Relaxed structures: Pm-3m TmTl(100) on C2/m Al2O3(100)

5 cells of TmTl(100) on 4 of Al2O3(100), with [02-1] along [021]; the film is strained by −1.0% and −4.3% in the plane and +5.8% along its normal. The learned potential PET-MAD placed the film on the substrate, for up to three pairs of terminations. DFT then relaxed up to 6 Å on each side of the interface, with the rest of the substrate held and the rest of the film rigid, and the same atoms of each slab alone.

The interface (64 Al, 96 O, 20 Tl and 20 Tm atoms), relaxed in r2SCAN+rVV10:
200
Lattice="5.8057 5.6097 0 -5.8057 5.6097 0 0 0 50.4" pbc="T T F"
O -4.355 4.311 6.589
O -1.452 4.311 6.589
O 1.451 4.311 6.589
O 4.354 4.311 6.589
O -4.354 6.749 6.565
O -1.451 6.749 6.565
O 1.452 6.749 6.565
O 4.355 6.749 6.565
Al -2.903 5.534 6.823
Al 0 5.534 6.823
Al 2.903 5.534 6.823
Al 0 11.144 6.823
Al -1.451 2.719 7.403
Al 1.452 2.719 7.403
Al -1.451 8.329 7.403
Al 1.452 8.329 7.403
O 0.001 2.703 8.418
O -2.902 8.312 8.418
O 0.001 8.312 8.418
O 2.903 8.312 8.418
O -2.902 5.559 8.642
O 0.001 5.559 8.642
O 2.904 5.559 8.642
O 0.001 11.168 8.642
Al -4.354 5.522 9.609
Al -1.451 5.522 9.609
Al 1.452 5.522 9.609
Al 4.355 5.522 9.609
Al 0.001 2.798 10.3
Al -2.902 8.408 10.3
Al 0.001 8.408 10.3
Al 2.904 8.408 10.3
O -1.451 3.965 10.392
O 1.452 3.965 10.392
O -1.451 9.575 10.392
O 1.452 9.575 10.392
O -1.451 1.454 10.498
O 1.452 1.454 10.498
O -1.451 7.064 10.498
O 1.452 7.064 10.498
O 0 2.636 12.246
O -2.903 8.245 12.246
O 0 8.245 12.246
O 2.903 8.245 12.246
O 0 0.106 12.374
O -2.903 5.715 12.374
O 0 5.715 12.374
O 2.903 5.715 12.374
Al -4.354 6.894 12.416
Al -1.451 6.894 12.416
Al 1.451 6.894 12.416
Al 4.354 6.894 12.416
Al -2.903 4.162 13.184
Al 0 4.162 13.184
Al 2.903 4.162 13.184
Al 0 9.772 13.184
O -1.451 4.113 14.166
O 1.451 4.113 14.166
O -1.451 9.723 14.166
O 1.451 9.723 14.166
O -1.451 1.406 14.274
O 1.451 1.406 14.274
O -1.451 7.016 14.274
O 1.451 7.016 14.274
Al 0 1.357 15.256
Al -2.903 6.966 15.256
Al 0 6.966 15.256
Al 2.903 6.966 15.256
Al -4.354 4.235 16.024
Al -1.451 4.235 16.024
Al 1.451 4.235 16.024
Al 4.354 4.235 16.024
O -2.903 5.413 16.066
O 0 5.413 16.066
O 2.903 5.413 16.066
O 0 11.023 16.066
O -2.903 2.883 16.194
O 0 2.883 16.194
O 2.903 2.883 16.194
O 0 8.493 16.194
O -1.451 4.061 17.948
O 1.451 4.061 17.948
O -1.451 9.671 17.948
O 1.451 9.671 17.948
O -1.451 1.531 18.076
O 1.451 1.531 18.076
Al 0 2.709 18.118
O -1.451 7.141 18.076
O 1.451 7.141 18.076
Al -2.903 8.319 18.118
Al 0 8.319 18.118
Al 2.903 8.319 18.118
Al -4.354 5.587 18.886
Al -1.451 5.587 18.886
Al 1.451 5.587 18.886
Al 4.354 5.587 18.886
O -2.903 5.538 19.867
O 0 5.538 19.867
O 2.903 5.538 19.867
O 0 11.148 19.867
O -2.903 2.831 19.976
O 0 2.831 19.976
O 2.903 2.831 19.976
O 0 8.441 19.976
Al -1.451 2.782 20.958
Al 1.451 2.782 20.958
Al -1.451 8.392 20.958
Al 1.451 8.392 20.958
Al 0 0.05 21.726
Al -2.903 5.66 21.726
Al 0 5.66 21.726
Al 2.903 5.66 21.726
O -4.354 6.838 21.768
O -1.451 6.838 21.768
O 1.451 6.838 21.768
O 4.354 6.838 21.768
O -4.354 4.308 21.896
O -1.451 4.308 21.896
O 1.451 4.308 21.896
O 4.354 4.308 21.896
O -2.903 5.486 23.659
O 0.004 5.476 23.654
O 2.902 5.482 23.657
O 0.007 11.104 23.663
O -2.899 2.949 23.777
O -0.004 2.935 23.787
O 2.896 2.942 23.786
Al -1.449 4.122 23.831
Al 1.441 4.119 23.815
O 0.021 8.556 23.773
Al -1.443 9.729 23.799
Al 1.464 9.745 23.823
Al 0.004 1.396 24.642
Al -2.917 7.004 24.614
Al 0.02 7.005 24.59
Al 2.912 7.01 24.599
O 4.373 4.228 25.618
O -1.44 6.935 25.56
O 1.466 6.943 25.592
O -4.35 6.987 25.646
O 4.343 7.02 25.612
O -1.45 4.24 25.707
O 1.418 4.211 25.68
O -4.319 4.276 25.682
Al 2.915 4.155 26.575
Al 0.007 9.823 26.628
Al -0.007 4.193 26.701
Al -2.893 4.273 26.7
Al -1.397 7.078 27.396
O 0.015 8.261 27.434
O 2.956 5.637 27.541
Al 1.45 6.991 27.467
Al 4.323 7.014 27.49
O -2.806 8.285 27.514
O -0.075 0.093 27.56
Al 1.446 1.405 27.566
O -0.041 2.694 27.642
O 2.833 8.342 27.587
O 0.016 5.698 27.663
O -2.824 5.757 27.704
Tm 3.903 5.012 29.584
Tm 2.355 8.417 29.84
Tm 0.452 5.649 29.934
Tm -0.064 2.209 29.981
Tm -2.918 6.408 30.031
Tl -5.199 5.221 31.615
Tl -0.543 7.961 31.562
Tl 2.108 3.423 31.691
Tl -1.58 4.285 31.843
Tl 3.11 6.541 32.046
Tm -0.277 2.086 33.662
Tm 0.677 5.519 33.692
Tm -2.766 6.607 33.661
Tm 1.866 8.865 33.709
Tm 4.276 4.315 33.847
Tl 1.929 3.235 35.685
Tl -1.555 4.357 35.685
Tl -5.038 5.479 35.685
Tl 3.09 6.601 35.685
Tl -0.394 7.723 35.685
Tm -0.394 2.113 37.645
Tm 4.251 4.357 37.645
Tm 0.767 5.479 37.645
Tm -2.716 6.601 37.645
Tm 1.929 8.845 37.645
Tl 1.933 3.239 39.688
Tl -1.551 4.361 39.688
Tl -5.034 5.483 39.688
Tl 3.094 6.605 39.688
Tl -0.39 7.727 39.688
Tm -0.394 2.113 41.663
Tm 4.25 4.357 41.663
Tm 0.767 5.479 41.663
Tm -2.717 6.601 41.663
Tm 1.928 8.845 41.663
Tl 1.929 3.233 43.531
Tl -1.554 4.355 43.531
Tl -5.038 5.477 43.531
Tl 3.09 6.598 43.531
Tl -0.393 7.721 43.531

The strained slab of Pm-3m TmTl(100) alone (20 Tl and 20 Tm atoms), relaxed in r2SCAN+rVV10:
40
Lattice="5.8057 5.6097 0 -5.8057 5.6097 0 0 0 28" pbc="T T F"
Tm -0.212 2.037 7.375
Tm 0.949 5.402 7.375
Tm -2.534 6.524 7.375
Tm 2.11 8.768 7.375
Tm -1.373 9.89 7.375
Tl 2.112 3.16 9.217
Tl -1.371 4.282 9.217
Tl -4.854 5.404 9.217
Tl 3.273 6.526 9.217
Tl -0.21 7.648 9.217
Tm -0.21 2.039 11.173
Tm 0.952 5.404 11.173
Tm -2.532 6.527 11.173
Tm 2.113 8.77 11.173
Tm -1.371 9.892 11.173
Tl 2.113 3.161 13.122
Tl -1.37 4.283 13.122
Tl -4.854 5.405 13.122
Tl 3.274 6.527 13.122
Tl -0.209 7.649 13.122
Tm -0.209 2.039 15.083
Tm 0.952 5.405 15.083
Tm -2.531 6.527 15.083
Tm 2.113 8.771 15.083
Tm -1.37 9.893 15.083
Tl 2.117 3.165 17.125
Tl -1.366 4.287 17.125
Tl -4.85 5.409 17.125
Tl 3.278 6.531 17.125
Tl -0.205 7.653 17.125
Tm -0.21 2.039 19.1
Tm 0.951 5.405 19.1
Tm -2.532 6.527 19.1
Tm 2.113 8.771 19.1
Tm -1.371 9.893 19.1
Tl 2.114 3.159 20.968
Tl -1.37 4.281 20.968
Tl -4.853 5.403 20.968
Tl 3.275 6.525 20.968
Tl -0.209 7.647 20.968

The interface (64 Al, 96 O, 20 Tl and 20 Tm atoms), relaxed in r2SCAN+rVV10:
200
Lattice="5.8057 5.6097 0 -5.8057 5.6097 0 0 0 51.2" pbc="T T F"
O -4.354 6.749 6.633
O -1.451 6.749 6.633
O 1.452 6.749 6.633
O 4.355 6.749 6.633
O -4.355 4.311 6.658
O -1.452 4.311 6.658
O 1.451 4.311 6.658
O 4.354 4.311 6.658
Al -2.903 5.534 6.892
Al 0 5.534 6.892
Al 2.903 5.534 6.892
Al 0 11.144 6.892
Al -1.451 2.719 7.472
Al 1.452 2.719 7.472
Al -1.451 8.329 7.472
Al 1.452 8.329 7.472
O 0.001 2.703 8.487
O -2.902 8.312 8.487
O 0.001 8.312 8.487
O 2.903 8.312 8.487
O -2.902 5.559 8.711
O 0.001 5.559 8.711
O 2.904 5.559 8.711
O 0.001 11.168 8.711
Al -4.354 5.522 9.678
Al -1.451 5.522 9.678
Al 1.452 5.522 9.678
Al 4.355 5.522 9.678
Al 0.001 2.798 10.369
Al -2.902 8.408 10.369
Al 0.001 8.408 10.369
Al 2.904 8.408 10.369
O -1.451 3.965 10.461
O 1.452 3.965 10.461
O -1.451 9.575 10.461
O 1.452 9.575 10.461
O -1.451 1.454 10.567
O 1.452 1.454 10.567
O -1.451 7.064 10.567
O 1.452 7.064 10.567
O 0 2.636 12.315
O -2.903 8.245 12.315
O 0 8.245 12.315
O 2.903 8.245 12.315
O 0 0.106 12.443
O -2.903 5.715 12.443
O 0 5.715 12.443
O 2.903 5.715 12.443
Al -4.354 6.894 12.485
Al -1.451 6.894 12.485
Al 1.451 6.894 12.485
Al 4.354 6.894 12.485
Al -2.903 4.162 13.253
Al 0 4.162 13.253
Al 2.903 4.162 13.253
Al 0 9.772 13.253
O -1.451 4.113 14.234
O 1.451 4.113 14.234
O -1.451 9.723 14.234
O 1.451 9.723 14.234
O -1.451 1.406 14.343
O 1.451 1.406 14.343
O -1.451 7.016 14.343
O 1.451 7.016 14.343
Al 0 1.357 15.325
Al -2.903 6.966 15.325
Al 0 6.966 15.325
Al 2.903 6.966 15.325
Al -4.354 4.235 16.093
Al -1.451 4.235 16.093
Al 1.451 4.235 16.093
Al 4.354 4.235 16.093
O -2.903 5.413 16.135
O 0 5.413 16.135
O 2.903 5.413 16.135
O 0 11.023 16.135
O -2.903 2.883 16.263
O 0 2.883 16.263
O 2.903 2.883 16.263
O 0 8.493 16.263
O -1.451 4.061 18.016
O 1.451 4.061 18.016
O -1.451 9.671 18.016
O 1.451 9.671 18.016
O -1.451 1.531 18.145
O 1.451 1.531 18.145
O -1.451 7.141 18.145
O 1.451 7.141 18.145
Al 0 2.709 18.186
Al -2.903 8.319 18.186
Al 0 8.319 18.186
Al 2.903 8.319 18.186
Al -4.354 5.587 18.954
Al -1.451 5.587 18.954
Al 1.451 5.587 18.954
Al 4.354 5.587 18.954
O -2.903 5.538 19.936
O 0 5.538 19.936
O 2.903 5.538 19.936
O 0 11.148 19.936
O -2.903 2.831 20.045
O 0 2.831 20.045
O 2.903 2.831 20.045
O 0 8.441 20.045
Al -1.451 2.782 21.027
Al 1.451 2.782 21.027
Al -1.451 8.392 21.027
Al 1.451 8.392 21.027
Al 0 0.05 21.795
Al -2.903 5.66 21.795
Al 0 5.66 21.795
Al 2.903 5.66 21.795
O -4.354 6.838 21.837
O -1.451 6.838 21.837
O 1.451 6.838 21.837
O 4.354 6.838 21.837
O -4.354 4.308 21.965
O -1.451 4.308 21.965
O 1.451 4.308 21.965
O 4.354 4.308 21.965
O -2.903 5.486 23.723
O 0 5.486 23.723
O 2.904 5.486 23.723
O 0 11.095 23.723
O -2.902 2.972 23.838
O 0.001 2.973 23.838
O 2.903 2.973 23.838
O 0 8.582 23.839
Al -1.451 4.142 23.91
Al 1.452 4.142 23.91
Al -1.451 9.751 23.909
Al 1.451 9.75 23.909
Al 0.001 1.415 24.619
Al -2.903 7.025 24.62
Al -0.001 7.025 24.623
Al 2.904 7.025 24.621
O -4.354 6.988 25.59
O -1.453 6.992 25.591
O 1.453 6.988 25.59
O 4.356 6.984 25.591
O -4.357 4.238 25.792
O -1.451 4.238 25.791
O 1.454 4.239 25.794
O 4.353 4.238 25.795
Al -2.904 4.22 26.798
Al 0.001 4.219 26.799
Al 2.903 4.22 26.803
Al -0.001 9.826 26.8
Al -1.448 1.413 27.414
Al 1.453 1.403 27.413
Al -1.455 7.006 27.416
Al 1.45 7.017 27.412
O 0.001 2.632 27.615
O -2.904 5.792 27.642
O 0.002 5.792 27.638
O -2.908 8.247 27.628
O -0.003 8.243 27.623
O 2.903 8.244 27.612
O 0.004 0.176 27.656
O 2.906 5.794 27.654
Tl 1.969 3.026 30.638
Tl -1.514 4.097 30.62
Tl -5.057 5.156 30.608
Tl 3.075 6.287 30.683
Tl -0.358 7.467 30.706
Tm -0.374 1.835 32.391
Tm -2.716 6.335 32.389
Tm 0.778 5.202 32.493
Tm 1.963 8.585 32.451
Tm -1.533 9.696 32.508
Tl 1.931 2.941 34.338
Tl -1.544 4.085 34.328
Tl -5.005 5.225 34.333
Tl 3.118 6.345 34.347
Tl -0.384 7.445 34.35
Tm -0.377 1.842 36.278
Tm 0.784 5.208 36.278
Tm -2.699 6.33 36.278
Tm 1.946 8.574 36.278
Tm -1.538 9.696 36.278
Tl 1.946 2.964 38.238
Tl -1.538 4.086 38.238
Tl -5.021 5.208 38.238
Tl 3.107 6.33 38.238
Tl -0.377 7.452 38.238
Tm -0.376 1.844 40.282
Tm 0.785 5.209 40.282
Tm -2.698 6.331 40.282
Tm 1.947 8.575 40.282
Tm -1.537 9.697 40.282
Tl 1.942 2.963 42.398
Tl -1.541 4.085 42.398
Tl -5.025 5.207 42.398
Tl 3.103 6.329 42.398
Tl -0.38 7.45 42.398
Tm -0.383 1.835 44.314
Tm 0.778 5.201 44.314
Tm -2.706 6.323 44.314
Tm 1.939 8.567 44.314
Tm -1.545 9.689 44.314

The strained slab of Pm-3m TmTl(100) alone (20 Tl and 20 Tm atoms), relaxed in r2SCAN+rVV10:
40
Lattice="5.8057 5.6097 0 -5.8057 5.6097 0 0 0 28" pbc="T T F"
Tl 1.944 2.953 7.305
Tl -1.55 4.083 7.309
Tl -5.017 5.2 7.308
Tl 3.096 6.324 7.302
Tl -0.383 7.441 7.31
Tm -0.383 1.835 9.103
Tm 0.778 5.197 9.11
Tm -2.703 6.325 9.119
Tm 1.939 8.564 9.113
Tm -1.541 9.692 9.104
Tl 1.941 2.959 11.002
Tl -1.542 4.077 11.003
Tl -5.028 5.202 11.002
Tl 3.103 6.322 11.001
Tl -0.38 7.446 11.002
Tm -0.382 1.834 12.939
Tm 0.779 5.2 12.939
Tm -2.704 6.322 12.939
Tm 1.94 8.566 12.939
Tm -1.543 9.688 12.939
Tl 1.94 2.956 14.899
Tl -1.543 4.078 14.899
Tl -5.026 5.2 14.899
Tl 3.102 6.322 14.899
Tl -0.382 7.444 14.899
Tm -0.381 1.835 16.944
Tm 0.78 5.201 16.944
Tm -2.703 6.323 16.944
Tm 1.941 8.567 16.944
Tm -1.542 9.689 16.944
Tl 1.937 2.955 19.06
Tl -1.546 4.077 19.06
Tl -5.03 5.199 19.06
Tl 3.098 6.321 19.06
Tl -0.385 7.442 19.06
Tm -0.389 1.827 20.976
Tm 0.773 5.193 20.976
Tm -2.711 6.315 20.976
Tm 1.934 8.559 20.976
Tm -1.55 9.681 20.976
